Relaxed surfaces of Hf3ZrTc2 (P4/mmm)

Miller indices refer to the conventional cell with roughly a = 3.3 Å, c = 10.6 Å. A slab's termination, or an adsorbate's site, needn't be the most stable one. Unless it was free, the lattice is the bulk crystal's, which may come from another functional.

A (103) slab (12 Hf, 8 Tc and 4 Zr atoms), relaxed in r2SCAN with the first 12 atoms held:
24
Lattice="3.2844 0 0 0 14.4916 0 0 0 22.758" pbc="T T F"
Hf 0 0.077 9.908
Tc 1.642 12.36 10.1
Zr 1.642 2.78 10.175
Tc 1.642 7.691 10.249
Hf 0 10.025 10.175
Hf 0 5.482 10.441
Hf 0 12.335 12.317
Tc 1.642 10.127 12.509
Zr 1.642 0.546 12.583
Hf 0 7.792 12.583
Tc 1.642 5.457 12.658
Hf 0 3.249 12.85
Hf 0 2.164 7.584
Tc 1.642 0.138 7.801
Zr 1.642 5.001 7.899
Hf 0 12.19 7.864
Tc 1.642 9.958 7.951
Hf 0 7.764 8.052
Hf 0 10.054 14.706
Tc 1.642 7.859 14.807
Hf 0 5.628 14.894
Zr 1.642 12.817 14.859
Tc 1.642 3.188 14.957
Hf 0 1.162 15.174

A (103) slab (12 Hf, 8 Tc and 4 Zr atoms), relaxed in r2SCAN with the first 12 atoms held:
24
Lattice="3.2844 0 0 0 14.4916 0 0 0 22.758" pbc="T T F"
Hf 0 2.164 6.334
Tc 1.642 0.138 6.551
Zr 1.642 5.001 6.649
Hf 0 12.19 6.614
Tc 1.642 9.958 6.701
Hf 0 7.764 6.802
Hf 0 0.077 8.658
Zr 1.642 2.78 8.925
Hf 0 10.025 8.925
Tc 1.642 12.36 8.85
Tc 1.642 7.691 8.999
Hf 0 5.482 9.191
Hf 0 12.3 11.15
Hf 0 7.81 11.294
Tc 1.642 10.103 11.291
Tc 1.642 5.486 11.418
Zr 1.642 0.535 11.597
Hf 0 3.213 11.579
Hf 0 10.021 13.506
Hf 0 5.648 13.627
Tc 1.642 7.861 13.566
Tc 1.642 3.256 13.709
Zr 1.642 12.756 13.679
Hf 0 1.278 14.069

A (103) slab with F added as an adsorbate (1 F, 24 Hf, 16 Tc and 8 Zr atoms), relaxed in r2SCAN with the first 24 atoms held:
49
Lattice="6.5688 0 0 0 14.4916 0 0 0 22.758" pbc="T T F"
Hf 0 2.164 6.334
Hf 3.284 2.164 6.334
Tc 1.642 0.138 6.551
Tc 4.927 0.138 6.551
Zr 1.642 5.001 6.649
Zr 4.927 5.001 6.649
Hf 0 12.19 6.614
Hf 3.284 12.19 6.614
Tc 1.642 9.958 6.701
Tc 4.927 9.958 6.701
Hf 0 7.764 6.802
Hf 3.284 7.764 6.802
Hf 0 0.077 8.658
Hf 3.284 0.077 8.658
Zr 1.642 2.78 8.925
Zr 4.927 2.78 8.925
Hf 0 10.025 8.925
Hf 3.284 10.025 8.925
Tc 1.642 12.36 8.85
Tc 4.927 12.36 8.85
Tc 1.642 7.691 8.999
Tc 4.927 7.691 8.999
Hf 0 5.482 9.191
Hf 3.284 5.482 9.191
Hf 0 12.294 11.16
Hf 3.284 12.305 11.167
Hf 0 7.807 11.293
Hf 3.284 7.802 11.287
Tc 1.641 10.102 11.292
Tc 4.927 10.102 11.292
Tc 1.642 5.487 11.411
Tc 4.927 5.487 11.411
Zr 1.638 0.527 11.587
Zr 4.931 0.527 11.587
Hf 0 3.221 11.558
Hf 3.284 3.209 11.584
Hf 0 10.02 13.506
Hf 3.285 9.993 13.492
Hf 0 5.634 13.625
Hf 3.284 5.637 13.629
Tc 1.641 7.847 13.565
Tc 4.928 7.847 13.565
Tc 1.648 3.268 13.695
Tc 4.92 3.268 13.695
Zr 1.66 12.776 13.733
Zr 4.909 12.776 13.733
Hf 0 1.314 14.03
Hf 3.285 1.224 14.085
F 3.285 13.719 15.033

A (103) slab with F added as an adsorbate (1 F, 24 Hf, 16 Tc and 8 Zr atoms), relaxed in r2SCAN with the first 24 atoms held:
49
Lattice="6.5688 0 0 0 14.4916 0 0 0 22.758" pbc="T T F"
Hf 0 2.164 6.334
Hf 3.284 2.164 6.334
Tc 1.642 0.138 6.551
Tc 4.927 0.138 6.551
Zr 1.642 5.001 6.649
Zr 4.927 5.001 6.649
Hf 0 12.19 6.614
Hf 3.284 12.19 6.614
Tc 1.642 9.958 6.701
Tc 4.927 9.958 6.701
Hf 0 7.764 6.802
Hf 3.284 7.764 6.802
Hf 0 0.077 8.658
Hf 3.284 0.077 8.658
Zr 1.642 2.78 8.925
Zr 4.927 2.78 8.925
Hf 0 10.025 8.925
Hf 3.284 10.025 8.925
Tc 1.642 12.36 8.85
Tc 4.927 12.36 8.85
Tc 1.642 7.691 8.999
Tc 4.927 7.691 8.999
Hf 0 5.482 9.191
Hf 3.284 5.482 9.191
Hf 3.292 12.3 11.167
Hf 6.561 12.3 11.167
Hf 0.006 7.806 11.302
Hf 3.278 7.806 11.302
Tc 1.642 10.098 11.296
Tc 4.927 10.095 11.306
Tc 1.642 5.481 11.403
Tc 4.927 5.482 11.403
Zr 1.642 0.545 11.549
Zr 4.927 0.541 11.545
Hf 0.006 3.212 11.56
Hf 3.279 3.212 11.56
Tc 4.927 7.778 13.539
Hf 3.29 10.021 13.526
Hf 6.563 10.021 13.526
Hf 0.003 5.614 13.622
Hf 3.281 5.614 13.622
Tc 1.642 7.852 13.584
Zr 1.642 12.851 13.639
Tc 1.642 3.249 13.693
Tc 4.927 3.253 13.685
Zr 4.927 12.847 13.76
Hf 3.298 1.256 14.033
Hf 6.555 1.256 14.033
F 4.927 10.899 14.82
